Relaxed surfaces of ZrGe4O10 (P-1)

Miller indices refer to the conventional cell with roughly a = 4.5 Å, b = 5.4 Å, c = 12.6 Å, alpha = 77.8°, beta = 90.7°, gamma = 90.7°. A slab's termination, or an adsorbate's site, needn't be the most stable one. Unless it was free, the lattice is the bulk crystal's, which may come from another functional.

A (-112) slab (32 Ge, 80 O and 8 Zr atoms), relaxed in r2SCAN with the first 50 atoms held:
120
Lattice="6.9569 0 0 0.6115 13.4351 0 0 0 27.1839" pbc="T T F"
Ge 3.787 6.76 11.911
O 4.606 0.662 12
Ge 2.869 1.35 11.988
Ge 6.347 1.35 11.988
O 1.131 2.039 11.977
O 3.418 3.151 11.993
Zr 1.556 4.061 11.973
Ge 5.056 4.055 11.992
O 6.678 4.992 12.001
O 2.017 6.06 11.965
Ge 7.252 6.778 11.987
O 5.543 7.552 11.97
O 0.806 8.584 12.007
Ge 6.054 9.358 11.99
O 4.332 10.076 12.012
O 6.628 11.144 11.976
Ge 1.293 12.081 11.985
Zr 4.793 12.075 12.004
O 2.931 12.985 11.984
Ge 2.562 9.376 12.066
O 4.337 5.393 13.104
O 7.51 13.38 13.127
O 3.174 8.059 13.234
O 5.802 2.743 13.261
O 2 10.757 13.27
O 2.804 1.308 13.923
O 7.218 6.729 13.914
O 6.044 9.427 13.95
O 1.708 4.106 14.056
O 4.881 12.093 14.08
Ge 6.656 8.111 15.118
O 5.188 0.9 15.191
O 0.518 2.012 15.207
Ge 2.259 2.701 15.195
Ge 5.738 2.701 15.195
O 4 3.39 15.184
O 6.287 4.501 15.2
Ge 0.968 5.405 15.199
Zr 4.425 5.412 15.18
O 2.589 6.342 15.208
O 4.886 7.411 15.172
Ge 3.164 8.128 15.194
O 1.455 8.902 15.176
O 3.675 9.935 15.214
Ge 1.966 10.709 15.197
O 7.201 11.426 15.219
O 2.54 12.495 15.183
Zr 0.705 13.425 15.21
Ge 4.162 13.432 15.192
Ge 5.431 10.726 15.273
O 1.23 4.146 7.388
O 7.149 6.797 7.58
O 6.134 9.463 7.6
O 3.079 1.643 7.737
O 4.106 11.85 7.723
Ge 1.891 2.886 8.436
O 5.19 0.559 8.452
O 7.126 11.709 8.543
O 0.28 1.824 8.555
O 3.623 3.873 8.552
O 5.89 4.607 8.646
Ge 0.708 5.426 8.59
Ge 3.402 0.034 8.745
O 2.623 6.265 8.683
O 4.791 7.251 8.715
Ge 6.691 8.125 8.707
O 1.542 8.873 8.651
O 3.795 9.659 8.742
Ge 5.437 10.712 8.68
Zr 2.232 10.901 8.706
Zr 5.111 2.579 8.833
O 2.23 12.96 8.779
Ge 6.862 0.042 8.946
Ge 4.322 5.507 8.925
Ge 3.106 7.998 8.981
O 1.387 4.015 9.875
O 4.758 12.042 9.954
O 3.131 1.374 10.1
O 7.218 6.746 10.051
O 6.108 9.427 10.066
O 4.315 5.387 10.737
O 7.441 13.423 10.745
O 5.727 2.74 10.788
O 3.144 8.075 10.793
O 2.043 10.791 10.789
O 2.879 1.311 16.396
O 1.777 4.063 16.439
O 7.174 6.695 16.395
O 6.074 9.411 16.391
O 4.903 12.099 16.447
O 5.476 2.678 17.084
O 3.11 8.059 17.118
O 2 10.74 17.133
O 4.46 5.445 17.23
O 0.262 0.036 17.309
Ge 1.745 4.009 18.238
Ge 6.112 9.489 18.203
Ge 4.896 11.979 18.259
Zr 3.495 1.472 18.351
Ge 5.205 4.017 18.439
O 6.988 4.526 18.405
O 5.423 7.828 18.441
Zr 6.985 6.586 18.478
Ge 3.781 6.774 18.504
O 0.719 8.613 18.533
Ge 2.527 9.362 18.477
O 4.427 10.235 18.469
O 6.594 11.222 18.501
O 3.327 12.879 18.538
O 4.983 0.178 18.632
O 1.369 2.227 18.629
O 2.092 5.778 18.641
Ge 1.553 12.061 18.594
Ge 6.715 1.165 18.748
O 3.416 3.492 18.732
O 5.527 2.409 19.447
O 5.111 5.637 19.461
O 3.084 8.024 19.584
O 2.068 10.69 19.604
O 1.031 13.341 19.796

A (012) slab (24 Ge, 60 O and 6 Zr atoms), relaxed in r2SCAN with the first 30 atoms held:
90
Lattice="4.5098 0 0 0.0132 14.8581 0 0 0 27.9893" pbc="T T F"
O 2.923 0.021 12.013
O 2.836 2.962 11.973
O 2.685 5.87 12.003
O 2.935 8.892 12.03
O 2.699 11.89 11.979
Ge 2.01 1.512 12.801
Ge 1.951 7.388 12.84
Ge 1.896 4.4 12.903
Ge 1.96 10.385 12.852
Ge 1.969 13.381 12.864
O 1.222 0.041 13.701
O 1.07 2.949 13.731
O 0.983 5.89 13.691
O 1.22 8.879 13.725
O 0.985 11.878 13.675
O 3.307 1.633 14.189
O 3.292 4.433 14.231
O 3.269 7.232 14.161
O 3.265 10.504 14.188
O 3.28 13.262 14.192
Zr 4.193 0.022 15.099
Ge 4.172 3.017 15.094
Ge 4.159 5.862 15.083
Zr 4.138 8.856 15.079
Ge 4.172 11.868 15.089
O 0.53 4.446 15.946
O 0.553 1.646 16.016
O 0.514 7.245 15.988
O 0.555 10.474 15.985
O 0.57 13.232 15.989
O 2.553 0.247 7.438
O 2.494 3.127 7.415
O 2.745 6.223 7.449
O 2.558 9.166 7.376
O 2.876 12.187 7.421
Ge 2.208 4.65 8.286
Ge 2.315 10.686 8.261
Ge 2.11 7.67 8.373
Ge 2.178 13.606 8.378
Ge 2 1.647 8.469
O 1 5.773 9.02
O 1.12 11.891 9.017
O 0.891 8.788 9.145
O 0.966 0.01 9.208
O 0.888 2.865 9.209
O 3.252 4.333 9.735
O 3.322 10.357 9.729
O 3.262 1.489 9.816
O 3.227 7.519 9.787
O 3.326 13.518 9.773
Ge 4.237 0.07 10.624
Ge 4.214 2.897 10.607
Zr 4.312 5.885 10.623
Ge 4.232 8.873 10.59
Zr 4.389 11.907 10.659
O 0.585 1.475 11.498
O 0.587 4.259 11.523
O 0.634 7.517 11.529
O 0.657 10.236 11.489
O 0.661 13.552 11.533
O 2.756 5.915 16.436
O 2.817 2.982 16.499
O 2.606 8.859 16.466
O 2.827 11.859 16.519
O 2.628 14.856 16.475
Ge 1.875 1.501 17.348
Ge 1.933 4.465 17.288
Ge 1.821 7.364 17.326
Ge 1.871 10.368 17.326
Ge 1.882 13.343 17.339
O 0.933 5.906 18.129
O 0.837 8.858 18.071
O 0.837 14.845 18.08
O 1.063 3.01 18.198
O 1.049 11.844 18.219
O 3.087 4.585 18.734
O 3.061 7.395 18.683
O 3.03 10.212 18.74
O 3.036 1.39 18.757
O 3.037 13.45 18.752
Ge 4.146 8.806 19.442
Ge 4.173 5.979 19.452
Ge 4.15 14.839 19.458
Zr 4.232 3.004 19.698
Zr 4.192 11.815 19.694
O 0.173 7.4 20.41
O 0.177 1.305 20.547
O 0.163 13.499 20.55
O 0.175 4.687 20.59
O 0.156 10.117 20.554

A (100) slab (24 Ge, 60 O and 6 Zr atoms), relaxed in r2SCAN with the first 37 atoms held:
90
Lattice="5.3685 0 0 2.5254 12.3828 0 0 0 28.1558" pbc="T T F"
O 5.26 1.595 11.625
O 3.479 4.288 11.588
O 1.896 6.598 11.605
O 5.775 8.969 11.632
O 3.944 11.681 11.638
O 6.177 4.143 12.013
O 6.629 11.527 12.009
O 4.583 6.615 12.103
O 2.485 1.668 12.248
O 2.949 9.02 12.257
Ge 4.682 4.939 12.912
Ge 0.912 2.413 12.963
Ge 2.999 7.288 13.026
Ge 6.769 9.814 12.976
Ge 5.103 12.305 12.969
O 4.733 3.207 13.681
O 5.196 10.559 13.69
O 3.098 5.612 13.835
O 1.052 0.701 13.929
O 6.873 8.084 13.925
O 3.737 0.546 14.3
O 1.906 3.258 14.307
O 5.785 5.629 14.333
O 2.421 10.632 14.313
O 4.203 7.939 14.35
Zr 3.554 2.401 15.192
Ge 1.903 4.899 15.216
Ge 5.708 7.276 15.232
Ge 7.752 12.279 15.224
Zr 4.056 9.774 15.255
O 5.189 1.543 16.134
O 3.408 4.236 16.097
O 1.825 6.546 16.114
O 5.704 8.918 16.141
O 3.873 11.629 16.147
O 6.106 4.091 16.522
O 6.558 11.475 16.518
O 6.057 4.398 7.447
O 6.403 11.742 7.43
O 2.159 1.725 7.54
O 4.196 6.619 7.516
O 2.595 9.075 7.582
Ge 1.03 2.862 8.319
Ge 6.832 10.22 8.345
Ge 2.582 0.144 8.479
Ge 4.712 5.154 8.452
Ge 2.982 7.485 8.581
O 4.689 3.19 9.007
O 5.165 10.516 9.07
O 0.998 0.556 9.323
O 3.007 5.589 9.301
O 6.773 7.95 9.349
O 3.716 0.613 9.834
O 1.931 3.278 9.824
O 2.415 10.637 9.832
O 5.723 5.625 9.911
O 4.169 7.992 9.88
Zr 3.681 2.486 10.691
Ge 1.962 4.958 10.717
Ge 5.758 7.319 10.732
Zr 4.167 9.858 10.737
Ge 7.815 12.311 10.699
O 4.511 6.571 16.598
O 2.409 1.621 16.749
O 2.878 8.979 16.757
Ge 4.607 4.878 17.393
Ge 0.848 2.37 17.482
Ge 2.959 7.264 17.515
Ge 6.7 9.769 17.489
Ge 5.043 12.263 17.481
O 4.602 3.118 18.194
O 5.071 10.474 18.211
O 2.991 5.54 18.265
O 0.947 0.633 18.383
O 6.776 8.013 18.367
O 5.606 5.498 18.81
O 3.547 0.431 18.891
O 1.724 3.139 18.906
O 4.022 7.816 18.931
O 2.238 10.51 18.895
Ge 1.909 4.916 19.599
Ge 5.704 7.262 19.633
Ge 7.749 12.278 19.632
Zr 3.598 2.444 19.82
Zr 4.097 9.788 19.859
O 1.513 6.335 20.619
O 4.905 1.304 20.713
O 3.081 4.117 20.695
O 5.451 8.667 20.729
O 3.539 11.447 20.73
